Relaxed crystal structures

NaBi2OS2Cl (P4/nmm), relaxed in r2SCAN+rVV10:
{"group": "P4/nmm", "origin": 2, "cell": {"a": 3.944, "c": 19.585}, "sites": [["O", "2a", 0.75, 0.25, 0], ["Bi", "2c", 0.25, 0.25, 0.0639], ["Bi", "2c", 0.25, 0.25, 0.7395], ["S", "2c", 0.25, 0.25, 0.2797], ["S", "2c", 0.25, 0.25, 0.867], ["Na", "2c", 0.25, 0.25, 0.4289], ["Cl", "2c", 0.25, 0.25, 0.5709]]}

KBi2OS2Cl (P4/nmm), relaxed in r2SCAN+rVV10:
{"group": "P4/nmm", "origin": 2, "cell": {"a": 4.037, "c": 20.117}, "sites": [["O", "2a", 0.75, 0.25, 0], ["Bi", "2c", 0.25, 0.25, 0.0606], ["Bi", "2c", 0.25, 0.25, 0.751], ["S", "2c", 0.25, 0.25, 0.262], ["S", "2c", 0.25, 0.25, 0.8745], ["K", "2c", 0.25, 0.25, 0.4231], ["Cl", "2c", 0.25, 0.25, 0.5813]]}

Cs2Bi6O3S6Cl2 (C2/m), relaxed in r2SCAN+rVV10:
{"group": "C2/m", "cell": {"a": 40.335, "b": 3.995, "c": 11.687, "beta": 91.36}, "sites": [["Cs", "4i", 0.0294, 0, 0.8727], ["Cs", "4i", 0.037, 0, 0.3839], ["Cl", "4i", 0.5334, 0, 0.6324], ["Cl", "4i", 0.5409, 0, 0.1201], ["S", "4i", 0.1156, 0, 0.9052], ["S", "4i", 0.1176, 0, 0.2417], ["S", "4i", 0.1166, 0, 0.5696], ["Bi", "4i", 0.622, 0, 0.075], ["Bi", "4i", 0.6268, 0, 0.4066], ["Bi", "4i", 0.6232, 0, 0.7363], ["S", "4i", 0.6847, 0, 0.0778], ["S", "4i", 0.6876, 0, 0.4115], ["S", "4i", 0.6849, 0, 0.7445], ["Bi", "4i", 0.2183, 0, 0.9159], ["Bi", "4i", 0.2191, 0, 0.2443], ["Bi", "4i", 0.2193, 0, 0.5824], ["O", "4i", 0.7494, 0, 0.9175], ["O", "4i", 0.75, 0, 0.2483], ["O", "4i", 0.7497, 0, 0.5842]]}

Cs2Bi6O3S6Cl2 (C2/m), relaxed in r2SCAN:
{"group": "C2/m", "cell": {"a": 41.169, "b": 4.008, "c": 11.733, "beta": 90.7}, "sites": [["Cs", "4i", 0.0299, 0, 0.8722], ["Cs", "4i", 0.0369, 0, 0.3824], ["Cl", "4i", 0.5324, 0, 0.6312], ["Cl", "4i", 0.5409, 0, 0.119], ["S", "4i", 0.1163, 0, 0.906], ["S", "4i", 0.1183, 0, 0.2434], ["S", "4i", 0.1182, 0, 0.5716], ["Bi", "4i", 0.6234, 0, 0.0812], ["Bi", "4i", 0.6284, 0, 0.4132], ["Bi", "4i", 0.6254, 0, 0.7433], ["S", "4i", 0.685, 0, 0.0802], ["S", "4i", 0.6881, 0, 0.4141], ["S", "4i", 0.6859, 0, 0.7477], ["Bi", "4i", 0.2191, 0, 0.9169], ["Bi", "4i", 0.2196, 0, 0.2454], ["Bi", "4i", 0.2201, 0, 0.5833], ["O", "4i", 0.7495, 0, 0.9176], ["O", "4i", 0.7498, 0, 0.2482], ["O", "4i", 0.7498, 0, 0.5842]]}

Rb2Bi6O3S6Cl2 (P-1), relaxed in r2SCAN+rVV10:
{"group": "P-1", "cell": {"a": 5.593, "b": 8.879, "c": 20.392, "alpha": 91.34, "beta": 91.23, "gamma": 71.15}, "sites": [["Rb", "2i", 0.7163, 0.0882, 0.073], ["Rb", "2i", 0.7121, 0.5846, 0.0813], ["Cl", "2i", 0.2974, 0.9254, 0.0863], ["Cl", "2i", 0.3022, 0.4181, 0.0755], ["S", "2i", 0.7351, -0.0203, 0.2343], ["S", "2i", 0.0413, 0.3147, 0.2302], ["S", "2i", 0.4036, 0.6482, 0.239], ["Bi", "2i", 0.2374, -0.0078, 0.2479], ["Bi", "2i", 0.5638, 0.3273, 0.2513], ["Bi", "2i", 0.9138, 0.659, 0.2539], ["S", "2i", 0.2426, -0.0032, 0.3716], ["S", "2i", 0.5737, 0.3274, 0.3733], ["S", "2i", 0.9126, 0.661, 0.3746], ["Bi", "2i", 0.7452, -0.001, 0.4385], ["Bi", "2i", 0.0812, 0.3282, 0.439], ["Bi", "2i", 0.4124, 0.6636, 0.4389], ["O", "2i", 0.0846, 0.8334, 0.5001], ["O", "2i", 0.4159, 0.1665, 0.5002], ["O", "2i", 0.7494, 0.5001, 0.5003]]}

NaBi3O3SICl (P21/m), relaxed in r2SCAN+rVV10:
{"group": "P2_1/m", "cell": {"a": 3.924, "b": 3.883, "c": 27.345, "beta": 92.46}, "sites": [["O", "2e", 0.7447, 0.25, 0.0005], ["Bi", "2e", 0.2884, 0.25, 0.0458], ["S", "2e", 0.7064, 0.75, 0.108], ["Bi", "2e", 0.1168, 0.25, 0.1705], ["O", "2e", 0.6636, 0.25, 0.216], ["O", "2e", 0.1585, 0.75, 0.2168], ["Bi", "2e", 0.6692, 0.75, 0.2622], ["I", "2e", 0.1939, 0.25, 0.3307], ["Na", "2e", 0.2359, 0.25, 0.4526], ["Cl", "2e", 0.7339, 0.75, 0.4464]]}

KBi3O3SIF (P21/m), relaxed in r2SCAN+rVV10:
{"group": "P2_1/m", "cell": {"a": 3.887, "b": 3.86, "c": 27.664, "beta": 79.79}, "sites": [["O", "2e", 0.7538, 0.25, 0.0004], ["Bi", "2e", 0.1714, 0.25, 0.0463], ["S", "2e", 0.6747, 0.75, 0.1088], ["Bi", "2e", 0.1867, 0.25, 0.1717], ["O", "2e", 0.6007, 0.25, 0.2178], ["O", "2e", 0.1045, 0.75, 0.2183], ["Bi", "2e", 0.5483, 0.75, 0.2644], ["I", "2e", -0.043, 0.25, 0.3344], ["K", "2e", 0.3096, 0.25, 0.4527], ["F", "2e", 0.8088, 0.75, 0.4534]]}

LiBi3O3SIF (P21/m), relaxed in r2SCAN+rVV10:
{"group": "P2_1/m", "cell": {"a": 3.897, "b": 3.866, "c": 24.622, "beta": 92.36}, "sites": [["O", "2e", 0.7456, 0.25, 0.0005], ["Bi", "2e", 0.2846, 0.25, 0.0512], ["S", "2e", 0.7158, 0.75, 0.1203], ["Bi", "2e", 0.1378, 0.25, 0.1898], ["O", "2e", 0.6804, 0.25, 0.2407], ["O", "2e", 0.1759, 0.75, 0.2414], ["Bi", "2e", 0.6869, 0.75, 0.2922], ["I", "2e", 0.2102, 0.25, 0.3694], ["Li", "2e", 0.2502, 0.25, 0.5004], ["F", "2e", 0.7499, 0.25, 0.4996]]}

LiBi3O3SICl (P21/m), relaxed in r2SCAN+rVV10:
{"group": "P2_1/m", "cell": {"a": 3.9, "b": 3.864, "c": 26.591, "beta": 91.72}, "sites": [["O", "2e", 0.7455, 0.25, 0.0005], ["Bi", "2e", 0.2811, 0.25, 0.0474], ["S", "2e", 0.7068, 0.75, 0.1113], ["Bi", "2e", 0.1222, 0.25, 0.1757], ["O", "2e", 0.6618, 0.25, 0.2228], ["O", "2e", 0.1572, 0.75, 0.2235], ["Bi", "2e", 0.6637, 0.75, 0.2704], ["I", "2e", 0.1826, 0.25, 0.3413], ["Li", "2e", 0.3158, 0.25, 0.4597], ["Cl", "2e", 0.717, 0.75, 0.4517]]}

NaBi3O3SICl (P21/m), relaxed in r2SCAN+rVV10:
{"group": "P2_1/m", "cell": {"a": 3.929, "b": 3.886, "c": 54.227, "beta": 92.55}, "sites": [["I", "2e", 0.7695, 0.75, 0.0293], ["Bi", "2e", 0.2955, 0.25, 0.0641], ["O", "2e", 0.8065, 0.25, 0.0869], ["O", "2e", 0.3013, 0.75, 0.0873], ["Bi", "2e", 0.849, 0.75, 0.1102], ["S", "2e", 0.2585, 0.25, 0.1417], ["Bi", "2e", 0.6751, 0.75, 0.1731], ["O", "2e", 0.2198, 0.75, 0.1959], ["O", "2e", 0.709, 0.25, 0.1965], ["Bi", "2e", 0.2537, 0.25, 0.2193], ["S", "2e", 0.6706, 0.75, 0.2506], ["Bi", "2e", 0.0795, 0.25, 0.2821], ["O", "2e", 0.6275, 0.25, 0.3051], ["O", "2e", 0.1222, 0.75, 0.3055], ["Bi", "2e", 0.6332, 0.75, 0.3283], ["I", "2e", 0.1588, 0.25, 0.3629], ["Na", "2e", 0.2034, 0.25, 0.4241], ["Cl", "2e", 0.7018, 0.75, 0.4218], ["Cl", "2e", 0.2344, 0.25, 0.4746], ["Na", "2e", 0.7338, 0.75, 0.4737]]}

NaBi3O3SICl (Pmma), relaxed in r2SCAN+rVV10:
{"group": "Pmma", "cell": {"a": 5.615, "b": 5.616, "c": 54.857}, "sites": [["S", "2e", 0.25, 0, 0.0268], ["S", "2f", 0.25, 0.5, 0.9722], ["Bi", "2e", 0.25, 0, 0.9653], ["Bi", "2f", 0.25, 0.5, 0.0329], ["S", "2e", 0.25, 0, 0.9197], ["S", "2f", 0.25, 0.5, 0.078], ["Bi", "2e", 0.25, 0, 0.1044], ["Bi", "2f", 0.25, 0.5, 0.8957], ["O", "8l", 0.01, 0.26, 0.1266], ["Bi", "2f", 0.25, 0.5, 0.1447], ["Na", "2e", 0.25, 0, 0.8577], ["Cl", "2e", 0.25, 0, 0.1886], ["Cl", "2f", 0.25, 0.5, 0.8114], ["Bi", "2e", 0.25, 0, 0.786], ["Bi", "2f", 0.25, 0.5, 0.2129], ["O", "8l", -0.0004, 0.2493, 0.2357], ["Bi", "2e", 0.25, 0, 0.2574], ["Bi", "2f", 0.25, 0.5, 0.7421], ["I", "2e", 0.25, 0, 0.7078], ["I", "2f", 0.25, 0.5, 0.2921], ["Na", "2e", 0.25, 0, 0.343], ["Bi", "2f", 0.25, 0.5, 0.659], ["O", "8l", 0.9907, 0.2594, 0.3593], ["Bi", "2e", 0.25, 0, 0.6189], ["Bi", "2f", 0.25, 0.5, 0.3811], ["I", "2e", 0.25, 0, 0.4148], ["I", "2f", 0.25, 0.5, 0.583], ["Na", "2e", 0.25, 0, 0.4764], ["Na", "2f", 0.25, 0.5, 0.5234], ["Cl", "2e", 0.25, 0, 0.5265], ["Cl", "2f", 0.25, 0.5, 0.4734]]}
